Relaxed crystal structures

K5Sb2P2 (C2/m), relaxed in r2SCAN:
{"group": "C2/m", "cell": {"a": 11.851, "b": 5.374, "c": 10.697, "beta": 113.69}, "sites": [["K", "2a", 0, 0, 0], ["K", "4i", 0.1188, 0, 0.4169], ["K", "4i", 0.2386, 0, 0.8206], ["Sb", "4i", 0.4637, 0, 0.1992], ["P", "4i", 0.4133, 0, 0.4083]]}

K5Bi2Sb2 (C2/m), relaxed in r2SCAN:
{"group": "C2/m", "cell": {"a": 12.539, "b": 5.558, "c": 11.475, "beta": 111.65}, "sites": [["K", "2a", 0, 0, 0], ["K", "4i", 0.1016, 0, 0.3947], ["K", "4i", 0.2419, 0, 0.8279], ["Bi", "4i", 0.4565, 0, 0.174], ["Sb", "4i", 0.3957, 0, 0.3941]]}

Sc5Ga2Sb2 (Cmce), relaxed in r2SCAN:
{"group": "Cmce", "cell": {"a": 14.41, "b": 7.448, "c": 7.454}, "sites": [["Sc", "4a", 0, 0, 0], ["Sc", "16g", 0.1275, 0.168, 0.3325], ["Ga", "8f", 0, 0.1279, 0.6266], ["Sb", "8d", 0.2058, 0, 0]]}

Sr5Bi2Sb2 (Cmce), relaxed in r2SCAN:
{"group": "Cmce", "cell": {"a": 17.275, "b": 8.747, "c": 8.768}, "sites": [["Sr", "4a", 0, 0, 0], ["Sr", "16g", 0.1445, 0.1678, 0.3355], ["Bi", "8d", 0.1984, 0, 0], ["Sb", "8f", 0, 0.1173, 0.6175]]}

Rb5Sb2P2 (C2/m), relaxed in r2SCAN:
{"group": "C2/m", "cell": {"a": 12.306, "b": 5.685, "c": 11.086, "beta": 117.34}, "sites": [["Rb", "2a", 0, 0, 0], ["Rb", "4i", 0.1303, 0, 0.4335], ["Rb", "4i", 0.2356, 0, 0.8246], ["Sb", "4i", 0.474, 0, 0.2101], ["P", "4i", 0.4162, 0, 0.4032]]}

Rb5Sb2As2 (C2/m), relaxed in r2SCAN:
{"group": "C2/m", "cell": {"a": 12.521, "b": 5.664, "c": 11.292, "beta": 114.88}, "sites": [["Rb", "2a", 0, 0, 0], ["Rb", "4i", 0.1172, 0, 0.417], ["Rb", "4i", 0.241, 0, 0.8254], ["Sb", "4i", 0.464, 0, 0.1992], ["As", "4i", 0.4085, 0, 0.3996]]}
